Relaxed structures: Nb2WS6

Sheets with different numbers of layers were taken from layered Nb2WS6, stacked as in the bulk. Each sheet stands free in vacuum, and its atoms and in-plane lattice relaxed.

A sheet of Nb2WS6 (C2/m), 1 layer, unstable to distortion according to a learned potential, relaxed in r2SCAN+D3(BJ):
9
Lattice="8.7699 -0.012 0 -0.6388 3.2979 0 0 0 16.2648" pbc="T T F"
S 0.492 1.806 6.545
S 6.27 2.925 6.525
S 3.723 0.721 6.763
W 0 0 8.132
Nb 5.906 1.144 8.126
Nb 2.225 2.142 8.139
S 4.408 2.565 9.501
S 1.861 0.36 9.739
S 7.639 1.48 9.72

A sheet of Nb2WS6 (C2/m), 1 layer, unstable to distortion according to a learned potential, relaxed in rVV10:
9
Lattice="8.8651 -0.0043 0 -0.6429 3.3186 0 0 0 16.2648" pbc="T T F"
S 0.504 1.819 6.514
S 6.344 2.951 6.497
S 3.767 0.73 6.734
W 0 0 8.132
Nb 5.964 1.155 8.131
Nb 2.258 2.159 8.134
S 4.455 2.585 9.531
S 1.878 0.364 9.767
S 7.718 1.495 9.751

A sheet of Nb2WS6 (C2/m), 2 layers, relaxed in r2SCAN+D3(BJ):
18
Lattice="8.7585 -0.0088 0 -0.6368 3.2875 0 0 0 22.3478" pbc="T T F"
S 6.245 2.915 6.537
S 0.475 1.797 6.564
S 3.702 0.717 6.78
Nb 5.878 1.139 8.148
Nb 2.204 2.132 8.16
W 8.094 3.273 8.156
S 4.383 2.555 9.532
S 7.609 1.474 9.743
S 1.827 0.354 9.756
S 5.611 1.087 12.605
S 2.634 2.216 12.592
S 0.078 0.015 12.816
Nb 2.257 0.437 14.188
Nb 7.342 1.422 14.2
W 4.489 2.575 14.192
S 0.759 1.852 15.568
S 3.986 0.772 15.784
S 6.337 2.933 15.811

A sheet of Nb2WS6 (C2/m), 2 layers, relaxed in rVV10:
18
Lattice="8.8634 -0.001 0 -0.6415 3.3116 0 0 0 22.3478" pbc="T T F"
S 0.499 1.815 6.507
S 6.343 2.947 6.479
S 3.767 0.73 6.733
Nb 5.967 1.156 8.124
Nb 2.248 2.153 8.129
W 8.21 3.308 8.131
S 4.453 2.58 9.528
S 1.864 0.361 9.759
S 7.713 1.494 9.752
S 5.667 1.098 12.596
S 2.653 2.232 12.589
S 0.064 0.012 12.82
Nb 2.269 0.44 14.219
Nb 7.413 1.436 14.224
W 4.529 2.595 14.217
S 0.75 1.863 15.615
S 4.017 0.778 15.841
S 6.396 2.957 15.869
